Relaxed surfaces of La3As2Se (Immm)

Miller indices refer to the conventional cell with roughly a = 4.4 Å, b = 6.2 Å, c = 13.1 Å. A slab's termination, or an adsorbate's site, needn't be the most stable one. Unless it was free, the lattice is the bulk crystal's, which may come from another functional.

A (010) slab (10 As, 15 La and 5 Se atoms), relaxed in r2SCAN:
30
Lattice="4.3606 0 0 0 13.0901 0 0 0 27.9678" pbc="T T F"
As 2.18 2.179 7.815
Se 2.18 6.545 7.761
As 2.18 10.911 7.815
La 0 0 7.901
La 0 4.281 7.963
La 0 8.809 7.963
Se 0 0 10.884
La 2.18 2.233 10.939
As 0 4.375 10.892
La 2.18 6.545 10.924
As 0 8.715 10.892
La 2.18 10.857 10.939
La 0 0 13.984
As 2.18 2.172 13.984
La 0 4.306 13.984
Se 2.18 6.545 13.984
La 0 8.784 13.984
As 2.18 10.918 13.984
La 2.18 2.233 17.029
La 2.18 6.545 17.043
La 2.18 10.857 17.029
Se 0 0 17.084
As 0 4.375 17.076
As 0 8.715 17.076
La 0 4.281 20.004
La 0 8.809 20.004
La 0 0 20.066
As 2.18 2.179 20.153
Se 2.18 6.545 20.207
As 2.18 10.911 20.153

A (010) slab with Se2 beyond the crystal's formula (16 As, 24 La and 10 Se atoms), relaxed in r2SCAN:
50
Lattice="4.3606 0 0 0 26.1801 0 0 0 27.9678" pbc="T T F"
Se 2.18 6.254 7.832
Se 2.18 19.926 7.832
La 0 0 7.886
As 2.18 2.113 7.866
La 0 4.312 7.876
La 0 21.868 7.876
As 2.18 24.067 7.866
La 2.18 6.658 10.72
La 2.18 19.523 10.72
Se 0 13.09 10.843
Se 0 0 10.9
La 2.18 2.262 10.914
As 0 4.417 10.904
As 0 8.835 10.948
As 0 17.345 10.948
As 0 21.763 10.904
La 2.18 23.918 10.914
La 2.18 10.876 11.018
La 2.18 15.304 11.018
La 0 0 13.984
As 2.18 2.184 13.984
La 0 4.338 13.984
Se 2.18 6.544 13.984
La 0 8.746 13.984
As 2.18 10.922 13.984
La 0 13.09 13.984
As 2.18 15.258 13.984
La 0 17.434 13.984
Se 2.18 19.636 13.984
La 0 21.843 13.984
As 2.18 23.996 13.984
La 2.18 10.876 16.95
La 2.18 15.304 16.95
As 0 8.835 17.02
As 0 17.345 17.02
Se 0 0 17.068
La 2.18 2.262 17.054
As 0 4.417 17.064
Se 0 13.09 17.124
As 0 21.763 17.064
La 2.18 23.918 17.054
La 2.18 6.658 17.248
La 2.18 19.523 17.248
La 0 0 20.081
As 2.18 2.113 20.101
La 0 4.312 20.092
Se 2.18 6.254 20.136
Se 2.18 19.926 20.136
La 0 21.868 20.092
As 2.18 24.067 20.101

A (010) slab with La2Se2 beyond the crystal's formula (12 As, 20 La and 8 Se atoms), relaxed in r2SCAN:
40
Lattice="4.3606 0 0 0 26.1801 0 0 0 27.9678" pbc="T T F"
Se 2.18 19.293 7.738
La 0 17.505 7.964
Se 0 0.036 10.83
Se 0 13.01 10.845
As 0 17.432 10.828
La 2.18 19.722 10.787
As 0 4.365 10.93
As 0 8.689 10.949
As 0 21.895 10.867
La 2.18 15.21 10.953
La 2.18 23.971 11.005
La 2.18 2.272 11.056
La 2.18 6.541 11.053
La 2.18 10.782 11.099
As 2.18 15.274 13.92
La 0 17.413 13.897
Se 2.18 19.639 13.905
La 0 21.855 13.932
La 0 0 13.984
As 2.18 2.171 14.005
La 0 4.326 14.035
As 2.18 10.906 14.048
La 0 13.09 13.984
As 2.18 24.009 13.963
Se 2.18 6.541 14.063
La 0 8.767 14.071
La 2.18 15.398 16.869
La 2.18 19.639 16.914
La 2.18 23.908 16.912
La 2.18 2.209 16.963
La 2.18 10.971 17.015
As 0 17.491 17.019
As 0 21.815 17.038
As 0 4.285 17.101
As 0 8.748 17.14
Se 0 13.171 17.123
Se 0 26.144 17.138
La 2.18 6.458 17.18
La 0 8.675 20.004
Se 2.18 6.887 20.229

A (010) slab with La8Se4 beyond the crystal's formula (12 As, 26 La and 10 Se atoms), relaxed in r2SCAN:
48
Lattice="4.3606 0 0 0 26.1801 0 0 0 31.0497" pbc="T T F"
Se 2.18 19.699 7.862
La 0 17.636 8.094
La 0 21.752 8.158
Se 0 13.106 10.817
Se 0 0.007 10.952
La 2.18 15.336 10.952
As 0 17.475 10.966
La 2.18 19.658 11.008
As 0 21.85 11.016
La 2.18 11.02 11.056
La 2.18 23.998 11.102
La 2.18 2.065 11.205
Se 2.18 6.543 13.811
As 2.18 10.898 13.907
As 2.18 15.272 13.945
La 0 4.346 14.009
La 0 8.734 13.96
La 0 13.098 13.957
La 0 17.404 14.011
La 0 0.014 14.102
As 2.18 2.202 14.066
Se 2.18 19.643 14.061
La 0 21.881 14.068
As 2.18 24.008 14.098
La 2.18 6.531 16.948
La 2.18 2.199 17.041
As 0 4.343 16.984
As 0 8.717 16.952
La 2.18 10.844 16.982
Se 0 13.082 16.989
La 2.18 15.321 17.038
As 0 17.453 17.105
La 2.18 19.628 17.093
As 0 21.827 17.143
La 2.18 23.991 17.089
Se 0 0.002 17.239
La 0 4.48 19.845
La 0 8.727 19.948
As 2.18 10.875 20.034
La 0 13.067 20.041
La 0 21.705 19.993
Se 2.18 6.538 20.097
As 2.18 15.251 20.084
La 0 17.389 20.098
Se 2.18 19.619 20.232
La 2.18 10.974 22.891
La 2.18 15.089 22.956
Se 0 13.026 23.188
